Relaxed structures from a DFT study of one Li atom on free-standing monolayer 1H-MoS2 with two S vacancies, one in each face and as close as they can be, at 2% biaxial tension

They can include metastable forms and reference structures, such as a clean host or a free molecule. Learned potentials proposed many of the starting structures, and made any amorphous part.

A slab (LiMo27S52, net moment 1 μB), relaxed in r2SCAN+rVV10:
80
Lattice="14.5613 8.407 0 -14.5613 8.407 0 0 0 17" pbc="T T F"
S 1.606 14.059 6.428
S -1.593 2.748 6.456
S 1.549 2.688 6.475
S -4.849 2.81 6.469
S 4.827 2.795 6.477
S -9.716 5.619 6.464
S -6.475 5.62 6.471
S -3.235 5.602 6.47
S -0.006 5.586 6.475
S 3.216 5.571 6.477
S 6.469 5.607 6.476
S 9.728 5.631 6.471
S -11.452 8.42 6.469
S -8.128 8.425 6.476
S -4.859 8.426 6.476
S -1.622 8.414 6.474
S 1.615 8.402 6.473
S 4.854 8.401 6.474
S 8.115 8.419 6.472
S 11.425 8.443 6.476
S -6.474 11.223 6.477
S -3.216 11.245 6.474
S 0 11.224 6.467
S 3.227 11.216 6.466
S 6.469 11.213 6.47
S -1.562 14.107 6.458
Mo 0.088 15.083 7.934
Mo -1.482 0.936 7.99
Mo -6.473 3.746 8.004
Mo -3.23 3.727 8.003
Mo -0.014 3.696 8.006
Mo 3.202 3.69 8.011
Mo 6.458 3.738 8.011
Mo -4.853 6.548 8.007
Mo -1.621 6.535 8.007
Mo 1.608 6.525 8.008
Mo 4.842 6.527 8.008
Mo -11.356 6.558 7.99
Mo -8.104 6.552 8.004
Mo 8.102 6.55 8.006
Mo 11.366 6.586 7.996
Mo -13.126 9.227 8.007
Mo -9.765 9.348 8.012
Mo 3.233 9.345 8.006
Mo 6.48 9.343 8.006
Mo -6.489 9.353 8.009
Mo -3.233 9.366 8.008
Mo -0.001 9.35 8.007
Mo 9.742 9.361 8.005
Mo -4.843 12.169 8.006
Mo -1.584 12.19 8.001
Mo 1.608 12.164 7.996
Mo 4.844 12.154 8.001
S -1.595 2.738 9.543
S 1.546 2.687 9.538
S -4.85 2.811 9.538
S 4.828 2.796 9.545
S -9.726 5.621 9.531
S -6.478 5.618 9.539
S -3.235 5.599 9.541
S -0.007 5.585 9.539
S 3.216 5.573 9.541
S 6.471 5.61 9.541
S 9.736 5.636 9.533
S -11.461 8.405 9.54
S -8.126 8.419 9.541
S -4.858 8.424 9.54
S -1.621 8.414 9.54
S 1.616 8.405 9.54
S 4.853 8.404 9.539
S 8.115 8.42 9.539
S 11.44 8.445 9.522
S -6.471 11.224 9.541
S 0.003 11.229 9.535
S 3.224 11.224 9.535
S 6.467 11.217 9.537
S -3.212 11.251 9.536
S -1.521 14.147 9.505
S 1.577 14.093 9.523
Li 0.102 15.953 10.572

A slab (LiMo27S52, net moment 1 μB), relaxed in r2SCAN+rVV10:
80
Lattice="14.5613 8.407 0 -14.5613 8.407 0 0 0 17" pbc="T T F"
S 1.556 2.681 6.499
S -4.847 2.801 6.49
S -1.585 2.757 6.464
S 4.83 2.789 6.497
S -9.724 5.616 6.491
S -6.478 5.612 6.492
S -3.234 5.597 6.488
S 0.001 5.585 6.492
S 3.223 5.566 6.496
S 6.475 5.602 6.497
S 9.735 5.621 6.495
S -11.462 8.415 6.499
S -8.129 8.416 6.497
S -4.859 8.417 6.496
S -1.619 8.407 6.493
S 1.621 8.399 6.492
S 4.859 8.398 6.495
S 8.122 8.415 6.496
S 11.429 8.429 6.499
S -6.472 11.215 6.497
S -3.213 11.234 6.497
S 0.001 11.217 6.491
S 3.23 11.215 6.487
S 6.471 11.209 6.492
S -1.548 14.091 6.499
S 1.595 14.064 6.464
Mo 1.429 0.825 8.04
Mo -1.47 0.943 7.993
Mo -6.47 3.74 8.026
Mo -3.226 3.722 8.019
Mo -0.007 3.697 8.023
Mo 3.207 3.687 8.033
Mo 6.462 3.731 8.031
Mo -8.106 6.545 8.027
Mo -4.853 6.54 8.026
Mo -1.617 6.529 8.025
Mo 1.615 6.522 8.027
Mo 4.847 6.523 8.029
Mo 8.108 6.544 8.028
Mo 11.373 6.567 8.021
Mo -9.765 9.342 8.033
Mo -6.489 9.344 8.029
Mo 0.003 9.342 8.026
Mo 3.237 9.342 8.026
Mo 6.484 9.338 8.028
Mo -3.233 9.354 8.029
Mo 9.748 9.356 8.03
Mo 4.846 12.149 8.024
Mo -4.84 12.158 8.029
Mo -1.585 12.172 8.03
Mo 1.61 12.16 8.019
Mo 3.198 14.96 8.023
Mo 0.081 15.07 7.993
S 11.457 8.436 9.547
S -1.528 14.112 9.547
S -1.586 2.736 9.557
S 1.551 2.69 9.562
S -4.844 2.809 9.558
S 4.832 2.79 9.567
S -9.727 5.615 9.557
S -6.477 5.611 9.559
S -3.232 5.591 9.559
S -0.001 5.583 9.557
S 3.222 5.571 9.562
S 6.476 5.604 9.562
S 9.739 5.624 9.556
S -11.456 8.405 9.562
S -8.126 8.412 9.562
S -4.859 8.414 9.56
S -1.618 8.404 9.56
S 1.621 8.4 9.56
S 4.857 8.4 9.56
S 8.12 8.414 9.561
S -6.471 11.214 9.562
S -3.215 11.233 9.561
S 0.01 11.215 9.558
S 3.226 11.22 9.558
S 6.469 11.212 9.559
S 1.577 14.074 9.557
Li -0.813 16.341 10.536

A slab (LiMo27S52, net moment 1 μB), relaxed in r2SCAN+rVV10:
80
Lattice="14.5613 8.407 0 -14.5613 8.407 0 0 0 17" pbc="T T F"
S -1.589 2.733 6.443
S -11.427 8.399 6.45
S 1.6 14.057 6.434
S 1.556 2.68 6.451
S -4.842 2.799 6.451
S -6.467 5.608 6.454
S -3.227 5.59 6.451
S 0.002 5.574 6.455
S 3.226 5.558 6.457
S 6.481 5.595 6.457
S -8.114 8.413 6.459
S -4.847 8.416 6.457
S -1.611 8.404 6.455
S 1.625 8.391 6.456
S 4.862 8.389 6.456
S 8.123 8.406 6.453
S 11.435 8.43 6.46
S -9.721 11.188 6.458
S -6.462 11.212 6.458
S -3.203 11.239 6.456
S 0.013 11.217 6.455
S 3.232 11.208 6.454
S 6.477 11.201 6.453
S -4.817 14.028 6.456
S 4.852 14.011 6.451
S -1.535 14.111 6.457
Mo -1.482 0.919 7.979
Mo -6.464 3.734 7.986
Mo -3.223 3.716 7.986
Mo -0.007 3.684 7.986
Mo 3.212 3.675 7.988
Mo -8.095 6.54 7.988
Mo -4.844 6.537 7.988
Mo -1.612 6.525 7.988
Mo 1.617 6.512 7.988
Mo 4.852 6.513 7.989
Mo 8.113 6.538 7.988
Mo 11.38 6.573 7.985
Mo -13.1 9.2 7.973
Mo -9.746 9.337 7.996
Mo -6.476 9.342 7.991
Mo 0.009 9.339 7.99
Mo 3.242 9.332 7.99
Mo 6.489 9.329 7.988
Mo 9.749 9.349 7.986
Mo -3.221 9.356 7.989
Mo -8.091 12.133 7.992
Mo 4.854 12.14 7.987
Mo -4.832 12.159 7.989
Mo -1.574 12.183 7.986
Mo 1.617 12.152 7.991
Mo 3.217 14.947 7.981
Mo 0.104 15.088 7.961
S -1.589 2.729 9.524
S 1.553 2.667 9.512
S -4.842 2.799 9.521
S -6.467 5.606 9.521
S -3.227 5.588 9.523
S 0.002 5.573 9.519
S 3.225 5.558 9.52
S 6.482 5.598 9.522
S -11.441 8.394 9.528
S -8.108 8.408 9.524
S -4.845 8.414 9.521
S -1.611 8.403 9.522
S 1.625 8.39 9.522
S 4.863 8.389 9.521
S 8.124 8.407 9.521
S 11.44 8.435 9.505
S -9.721 11.196 9.525
S -6.459 11.213 9.523
S -3.202 11.241 9.52
S 0.009 11.214 9.522
S 3.236 11.207 9.524
S 6.478 11.202 9.52
S -4.815 14.03 9.518
S 4.849 14.011 9.519
S -1.516 14.124 9.498
S 1.592 14.072 9.532
Li 0.871 16.262 10.566

A slab (LiMo27S52, net moment 1 μB), relaxed in r2SCAN+rVV10:
80
Lattice="14.5613 8.407 0 -14.5613 8.407 0 0 0 17" pbc="T T F"
S -1.591 2.748 6.206
S 1.536 2.682 6.236
S -4.843 2.802 6.209
S 4.828 2.788 6.235
S -6.481 5.609 6.212
S -3.239 5.599 6.21
S -0.012 5.586 6.218
S 3.216 5.562 6.221
S 6.481 5.6 6.219
S 9.748 5.629 6.215
S -11.47 8.397 6.235
S -8.137 8.412 6.221
S -4.865 8.421 6.214
S -1.624 8.412 6.211
S 1.617 8.397 6.212
S 4.86 8.39 6.214
S 8.13 8.41 6.211
S 11.458 8.44 6.225
S -6.471 11.22 6.219
S -3.214 11.244 6.211
S 0.004 11.22 6.209
S 3.229 11.21 6.21
S 6.473 11.202 6.211
S 4.831 14.011 6.218
S -1.523 14.111 6.225
S 1.585 14.063 6.206
Mo -1.455 0.944 7.748
Mo -6.469 3.734 7.744
Mo -3.232 3.726 7.747
Mo -8.11 6.537 7.75
Mo -4.859 6.543 7.746
Mo -1.627 6.538 7.748
Mo 1.606 6.523 7.75
Mo 4.848 6.519 7.75
Mo 8.116 6.545 7.747
Mo 11.388 6.575 7.744
Mo -6.492 9.347 7.75
Mo -0.001 9.345 7.744
Mo 3.237 9.335 7.746
Mo 6.49 9.331 7.745
Mo -3.236 9.363 7.744
Mo 9.757 9.353 7.744
Mo 4.848 12.137 7.748
Mo -4.835 12.164 7.747
Mo -1.583 12.181 7.744
Mo 1.61 12.153 7.747
Mo 0.09 15.083 7.748
Mo 1.404 0.81 7.761
Mo -0.027 3.711 7.761
Mo 3.199 3.691 7.759
Mo 6.475 3.739 7.759
Mo -9.765 9.332 7.759
Mo 3.2 14.935 7.761
S -1.607 2.745 9.295
S 1.52 2.689 9.297
S -4.846 2.8 9.28
S 4.845 2.797 9.29
S -6.477 5.605 9.279
S -3.242 5.6 9.283
S -0.017 5.601 9.286
S 3.215 5.577 9.284
S 6.486 5.614 9.282
S 9.751 5.63 9.277
S -11.472 8.379 9.297
S -8.124 8.404 9.284
S -4.86 8.42 9.278
S -1.625 8.416 9.279
S 1.615 8.402 9.279
S 4.861 8.396 9.278
S 8.131 8.413 9.278
S 11.454 8.438 9.265
S -6.457 11.218 9.282
S -3.21 11.243 9.278
S 0.002 11.218 9.28
S 3.228 11.207 9.283
S 6.476 11.199 9.279
S 4.842 14 9.286
S -1.527 14.109 9.265
S 1.574 14.051 9.295
Li 3.225 1.863 10.794
